Relaxed crystal structures

BeSnF4 (C2), relaxed in r2SCAN:
{"group": "C2", "cell": {"a": 8.1, "b": 5.074, "c": 5.247, "beta": 125.51}, "sites": [["Be", "2a", 0, 0, 0], ["Sn", "2b", 0, 0.4776, 0.5], ["F", "4c", 0.9321, 0.1783, 0.7105], ["F", "4c", 0.1851, 0.8296, 0.0982]]}

SnPO3F (R3), relaxed in r2SCAN:
{"group": "R3", "cell": {"a": 5.204, "c": 13.581}, "sites": [["Sn", "3a", 0, 0, 0.1032], ["P", "3a", 0, 0, 0.6496], ["F", "3a", 0, 0, 0.5333], ["O", "9b", 0.3614, 0.2778, 0.0101]]}

Na2SnGeF6 (R3m), relaxed in r2SCAN:
{"group": "R3m", "cell": {"a": 6.299, "c": 15.396}, "sites": [["Na", "3a", 0, 0, 0], ["Na", "3a", 0, 0, 0.4925], ["Sn", "3a", 0, 0, 0.2033], ["Ge", "3a", 0, 0, 0.691], ["F", "9b", 0.1365, 0.8635, 0.6174], ["F", "9b", 0.1423, 0.8577, 0.1158]]}

Li2SnGeF6 (R3m), relaxed in r2SCAN:
{"group": "R3m", "cell": {"a": 5.699, "c": 14.437}, "sites": [["Li", "3a", 0, 0, 0], ["Li", "3a", 0, 0, 0.4798], ["Sn", "3a", 0, 0, 0.204], ["Ge", "3a", 0, 0, 0.689], ["F", "9b", 0.1511, 0.8489, 0.607], ["F", "9b", 0.1549, 0.8451, 0.1037]]}

LiAlSnF6 (R3m), relaxed in r2SCAN:
{"group": "R3m", "cell": {"a": 5.407, "c": 13.61}, "sites": [["Li", "3a", 0, 0, 0], ["Al", "3a", 0, 0, 0.4826], ["Sn", "3a", 0, 0, 0.7681], ["F", "9b", 0.164, 0.836, 0.5551], ["F", "9b", 0.1751, 0.8249, 0.0741]]}
